Relaxed surfaces of Fe3Co4Ge2 (P-3m1)

Miller indices refer to the conventional cell with roughly a = 4.0 Å, c = 7.5 Å. A slab's termination, or an adsorbate's site, needn't be the most stable one. Unless it was free, the lattice is the bulk crystal's, which may come from another functional.

A (01-13) slab (24 Co, 18 Fe and 12 Ge atoms, net moment 88.7 μB), relaxed in r2SCAN:
54
Lattice="4.0186 0 0 -2.0093 12.8345 0 0 0 24.3445" pbc="T T F"
Ge 2.009 4.36 6.952
Ge 2.009 10.01 6.96
Fe 2.009 1.595 7.088
Fe 2.009 7.175 7.146
Co 0 2.921 7.203
Co 0 5.738 7.169
Co 0 8.615 7.207
Co 0 11.419 7.207
Fe 2.009 12.805 7.184
Ge 2.009 0.017 9.126
Co 0 1.44 9.124
Fe 0 4.355 9.116
Co 2.009 5.723 9.142
Ge 0 7.163 9.123
Co 2.009 8.603 9.12
Fe 0 9.999 9.148
Fe 2.009 2.861 9.151
Co 2.009 11.411 9.159
Fe 2.009 7.167 11.108
Fe 0 -0.001 11.159
Co 2.009 1.416 11.167
Ge 0 2.846 11.16
Co 2.009 4.275 11.164
Fe 0 5.681 11.209
Co 0 8.554 11.171
Ge 2.009 9.986 11.161
Co 0 11.432 11.157
Fe 0 9.985 13.136
Co 0 1.415 13.177
Fe 2.009 2.832 13.186
Co 0 4.234 13.188
Ge 2.009 5.68 13.183
Co 0 7.112 13.173
Fe 2.009 8.499 13.236
Co 2.009 11.391 13.181
Ge 0 12.82 13.185
Co 2.009 1.391 15.22
Ge 0 2.814 15.219
Co 2.009 4.255 15.186
Fe 0 5.667 15.197
Co 2.009 7.063 15.224
Ge 0 8.503 15.222
Co 2.009 9.942 15.202
Fe 0 11.311 15.228
Fe 2.009 12.804 15.193
Co 0 4.247 17.137
Co 0 7.051 17.138
Co 0 12.744 17.142
Fe 2.009 2.86 17.161
Fe 2.009 8.491 17.198
Co 0 9.928 17.175
Fe 0 1.236 17.257
Ge 2.009 5.656 17.384
Ge 2.009 11.305 17.392

A (11-20) slab (24 Co, 18 Fe and 12 Ge atoms, net moment 88.8 μB), relaxed in r2SCAN:
54
Lattice="6.9604 0 0 0 7.4646 0 0 0 24.1864" pbc="T T F"
Ge 1.153 1.665 6.917
Ge 5.807 5.8 6.917
Fe 3.48 0 7.09
Co 5.821 0.802 7.148
Fe 5.779 3.231 7.109
Fe 1.181 4.234 7.109
Co 1.139 6.663 7.148
Co 3.447 2.517 7.157
Co 3.514 4.948 7.157
Fe 0 0 9.084
Co 2.313 0.814 9.075
Ge 4.64 1.648 9.073
Co 6.96 2.487 9.073
Fe 2.303 3.266 9.092
Fe 4.657 4.198 9.092
Co 0.001 4.977 9.073
Ge 2.32 5.816 9.073
Co 4.647 6.65 9.075
Fe 3.48 0 11.075
Co 5.797 0.805 11.106
Ge 1.156 1.662 11.079
Co 3.487 2.491 11.09
Fe 5.807 3.255 11.095
Fe 1.153 4.21 11.095
Co 3.473 4.974 11.09
Ge 5.805 5.802 11.079
Co 1.164 6.659 11.106
Fe 0 0 13.112
Co 2.316 0.805 13.081
Ge 4.636 1.662 13.107
Co 0.007 2.491 13.096
Fe 2.327 3.255 13.091
Fe 4.633 4.21 13.091
Co 6.954 4.974 13.096
Ge 2.325 5.802 13.107
Co 4.644 6.659 13.081
Fe 3.48 0 15.102
Co 5.793 0.814 15.112
Ge 1.16 1.648 15.114
Co 3.479 2.487 15.114
Fe 5.783 3.266 15.094
Fe 1.177 4.198 15.094
Co 3.481 4.977 15.114
Ge 5.8 5.816 15.114
Co 1.167 6.65 15.112
Co 2.341 0.802 17.039
Co 6.927 2.517 17.029
Co 0.034 4.948 17.029
Co 4.619 6.663 17.039
Fe 0 0 17.096
Fe 2.299 3.231 17.077
Fe 4.661 4.234 17.077
Ge 4.634 1.665 17.269
Ge 2.327 5.8 17.269

A (01-12) slab (20 Co, 15 Fe and 10 Ge atoms, net moment 73.7 μB), relaxed in r2SCAN:
45
Lattice="4.0186 0 0 0 10.2062 0 0 0 26.6543" pbc="T T F"
Fe 0 4.916 7.194
Ge 0 7.555 7.506
Co 2.009 6.146 7.606
Co 2.009 8.783 8.056
Fe 0 10.144 8.273
Co 2.009 1.351 8.57
Ge 0 2.76 8.664
Co 2.009 4.19 9.012
Fe 0 5.592 9.42
Fe 2.009 7.067 9.721
Co 0 8.383 9.974
Ge 2.009 9.795 10.226
Co 0 0.995 10.474
Fe 2.009 2.389 10.73
Co 0 3.748 11.043
Ge 2.009 5.142 11.326
Co 0 6.561 11.663
Fe 2.009 7.938 12
Fe 0 9.408 12.166
Co 2.009 0.558 12.469
Ge 0 1.961 12.738
Co 2.009 3.376 13.02
Fe 0 4.747 13.327
Co 2.009 6.118 13.635
Ge 0 7.533 13.916
Co 2.009 8.936 14.186
Fe 0 0.086 14.488
Fe 2.009 1.556 14.655
Co 0 2.932 14.992
Ge 2.009 4.352 15.329
Co 0 5.745 15.611
Fe 2.009 7.105 15.924
Co 0 8.499 16.18
Ge 2.009 9.905 16.428
Co 0 1.111 16.68
Fe 2.009 2.426 16.933
Fe 0 3.901 17.234
Co 2.009 5.303 17.642
Ge 0 6.733 17.991
Co 2.009 8.142 18.085
Fe 0 9.556 18.382
Co 2.009 0.711 18.599
Co 2.009 3.348 19.049
Ge 0 1.939 19.149
Fe 0 4.578 19.46

A (10-10) slab (12 Co, 9 Fe and 6 Ge atoms, net moment 44.2 μB), relaxed in r2SCAN:
27
Lattice="4.0186 0 0 0 7.4646 0 0 0 23.4205" pbc="T T F"
Ge 0 1.519 7.082
Fe 0 4.09 7.187
Co 0 6.549 7.197
Fe 2.009 0.015 8.167
Co 2.009 2.503 8.198
Co 2.009 4.985 8.22
Co 0 0.786 9.421
Fe 0 3.244 9.39
Ge 0 5.795 9.431
Ge 2.009 1.663 10.513
Fe 2.009 4.197 10.548
Co 2.009 6.662 10.554
Fe 0 0 11.71
Co 0 2.485 11.71
Co 0 4.98 11.711
Co 2.009 0.802 12.867
Fe 2.009 3.267 12.873
Ge 2.009 5.801 12.907
Ge 0 1.67 13.99
Fe 0 4.22 14.03
Co 0 6.679 13.999
Co 2.009 2.479 15.201
Co 2.009 4.961 15.222
Fe 2.009 7.45 15.254
Co 0 0.915 16.223
Fe 0 3.374 16.234
Ge 0 5.946 16.338
